Relaxed surfaces of SiC (Pbca)

Miller indices refer to the conventional cell with roughly a = 18.6 Å, b = 5.3 Å, c = 5.1 Å. A slab's termination, or an adsorbate's site, needn't be the most stable one. Unless it was free, the lattice is the bulk crystal's, which may come from another functional.

A (100) slab with H added as an adsorbate (C48HSi48, net moment 1 μB), relaxed in r2SCAN with the first 48 atoms held:
97
Lattice="5.0925 5.3331 0 -5.0925 5.3331 0 0 0 30.5765" pbc="T T F"
C -0.924 3.141 5.622
C -3.47 4.859 5.622
C 1.622 4.859 5.622
C -0.924 8.474 5.622
Si 0.812 3.282 5.791
Si -1.734 4.717 5.791
Si 3.358 4.717 5.791
Si 0.812 8.615 5.791
Si -1.629 2.219 7.063
C 1.562 2.203 7.093
Si -4.175 5.78 7.063
C -0.984 5.797 7.093
Si 0.918 5.78 7.063
C 4.109 5.797 7.093
C 1.562 7.536 7.093
Si -1.629 7.552 7.063
C -1.013 3.104 8.647
C -3.559 4.895 8.647
C 1.533 4.895 8.647
C -1.013 8.437 8.647
Si 0.897 3.115 8.653
Si -1.649 4.884 8.653
Si 3.443 4.884 8.653
Si 0.897 8.448 8.653
Si -1.647 2.223 10.181
C 1.535 2.221 10.183
Si -4.193 5.777 10.181
C -1.011 5.779 10.183
Si 0.9 5.777 10.181
C 4.081 5.779 10.183
Si -1.647 7.556 10.181
C 1.535 7.554 10.183
C -1.006 3.117 11.721
Si 0.894 3.115 11.721
C -3.552 4.883 11.721
Si -1.652 4.885 11.721
C 1.541 4.883 11.721
Si 3.44 4.885 11.721
C -1.006 8.45 11.721
Si 0.894 8.448 11.721
Si -1.652 2.197 13.222
C 1.54 2.208 13.22
Si -4.199 5.803 13.222
C -1.006 5.792 13.22
Si 0.894 5.803 13.222
C 4.086 5.792 13.22
Si -1.652 7.53 13.222
C 1.54 7.541 13.22
C -1.539 3.125 14.856
Si 1.652 3.136 14.856
C -4.086 4.874 14.856
Si -0.894 4.863 14.854
C 1.006 4.873 14.856
Si 4.198 4.864 14.854
C -1.54 8.459 14.856
Si 1.653 8.469 14.854
Si -0.896 2.219 16.358
C 1.005 2.216 16.361
Si -3.44 5.781 16.353
C -1.541 5.783 16.354
Si 1.652 5.781 16.355
C 3.551 5.784 16.353
C 1.005 7.549 16.354
Si -0.895 7.552 16.355
C -1.534 3.11 17.895
Si 1.644 3.112 17.9
C -4.082 4.886 17.89
Si -0.901 4.887 17.894
C 1.01 4.888 17.896
Si 4.191 4.892 17.894
C -1.537 8.447 17.894
Si 1.651 8.443 17.892
Si -0.912 2.222 19.446
C 1.005 2.219 19.44
Si -3.439 5.781 19.412
C -1.531 5.775 19.427
Si 1.651 5.784 19.426
C 3.557 5.774 19.423
Si -0.892 7.553 19.419
C 1.015 7.567 19.428
C -1.549 3.127 20.98
Si 1.638 3.117 20.972
C -4.113 4.888 20.972
Si -0.916 4.876 21.007
C 0.986 4.864 20.986
Si 4.169 4.906 21.009
C -1.558 8.469 20.977
Si 1.647 8.457 21.004
Si -3.336 5.92 22.264
Si 1.749 5.941 22.298
Si -0.793 7.388 22.269
C 3.486 5.832 22.417
C 0.937 7.529 22.434
Si -0.941 2.19 22.531
C 0.96 2.21 22.517
C -1.608 5.812 22.454
H 1.376 2.721 23.392

A (100) slab with H added as an adsorbate (C48HSi48, net moment 1 μB), relaxed in r2SCAN with the first 48 atoms held:
97
Lattice="5.0925 5.3331 0 -5.0925 5.3331 0 0 0 30.5765" pbc="T T F"
C -0.924 3.141 5.622
C -3.47 4.859 5.622
C 1.622 4.859 5.622
C -0.924 8.474 5.622
Si 0.812 3.282 5.791
Si -1.734 4.717 5.791
Si 3.358 4.717 5.791
Si 0.812 8.615 5.791
Si -1.629 2.219 7.063
C 1.562 2.203 7.093
Si -4.175 5.78 7.063
C -0.984 5.797 7.093
Si 0.918 5.78 7.063
C 4.109 5.797 7.093
C 1.562 7.536 7.093
Si -1.629 7.552 7.063
C -1.013 3.104 8.647
C -3.559 4.895 8.647
C 1.533 4.895 8.647
C -1.013 8.437 8.647
Si 0.897 3.115 8.653
Si -1.649 4.884 8.653
Si 3.443 4.884 8.653
Si 0.897 8.448 8.653
Si -1.647 2.223 10.181
C 1.535 2.221 10.183
Si -4.193 5.777 10.181
C -1.011 5.779 10.183
Si 0.9 5.777 10.181
C 4.081 5.779 10.183
Si -1.647 7.556 10.181
C 1.535 7.554 10.183
C -1.006 3.117 11.721
Si 0.894 3.115 11.721
C -3.552 4.883 11.721
Si -1.652 4.885 11.721
C 1.541 4.883 11.721
Si 3.44 4.885 11.721
C -1.006 8.45 11.721
Si 0.894 8.448 11.721
Si -1.652 2.197 13.222
C 1.54 2.208 13.22
Si -4.199 5.803 13.222
C -1.006 5.792 13.22
Si 0.894 5.803 13.222
C 4.086 5.792 13.22
Si -1.652 7.53 13.222
C 1.54 7.541 13.22
C -1.541 3.126 14.855
Si 1.651 3.137 14.855
C -4.088 4.874 14.856
Si -0.895 4.864 14.854
C 1.005 4.875 14.857
Si 4.197 4.864 14.855
C -1.542 8.459 14.856
Si 1.651 8.469 14.854
Si -0.896 2.219 16.354
C 1.004 2.217 16.355
Si -3.442 5.781 16.355
C -1.543 5.784 16.354
Si 1.648 5.78 16.36
C 3.549 5.784 16.358
C 1.003 7.549 16.353
Si -0.896 7.552 16.355
C -1.538 3.114 17.89
Si 1.644 3.113 17.895
C -4.084 4.886 17.894
Si -0.898 4.89 17.892
C 1.011 4.89 17.899
Si 4.19 4.887 17.895
C -1.538 8.445 17.894
Si 1.644 8.441 17.895
Si -0.897 2.221 19.414
C 1.012 2.225 19.429
Si -3.441 5.781 19.421
C -1.534 5.77 19.426
C 3.55 5.78 19.431
Si -0.896 7.549 19.423
C 1.01 7.56 19.424
Si 1.632 5.777 19.45
C -1.57 3.128 20.969
Si 1.629 3.129 21.005
C -4.106 4.862 20.981
Si -0.902 4.887 21.005
C 0.993 4.879 20.988
Si 4.187 4.875 20.973
Si 1.617 8.426 21.016
C -1.562 8.465 20.98
Si -0.788 2.101 22.271
Si -3.345 5.939 22.277
Si -0.799 7.397 22.297
C 0.939 2.184 22.445
C -1.614 5.811 22.437
C 3.446 5.856 22.382
C 0.935 7.506 22.43
Si 1.593 5.804 22.553
H 1.223 5.06 23.78
